Relaxed crystal structures

Sc2O3 (P-3m1), relaxed in r2SCAN:
{"group": "P-3m1", "cell": {"a": 3.364, "c": 5.605}, "sites": [["Sc", "2d", "1/3", "2/3", 0.2489], ["O", "2d", "1/3", "2/3", 0.6478], ["O", "1a", 0, 0, 0]]}

Sc4O5S (P-3m1), relaxed in r2SCAN:
{"group": "P-3m1", "cell": {"a": 3.453, "c": 11.804}, "sites": [["Sc", "2d", "1/3", "2/3", 0.1535], ["Sc", "2d", "1/3", "2/3", 0.6159], ["O", "2d", "1/3", "2/3", 0.3384], ["O", "2d", "1/3", "2/3", 0.8002], ["O", "1b", 0, 0, 0.5], ["S", "1a", 0, 0, 0]]}
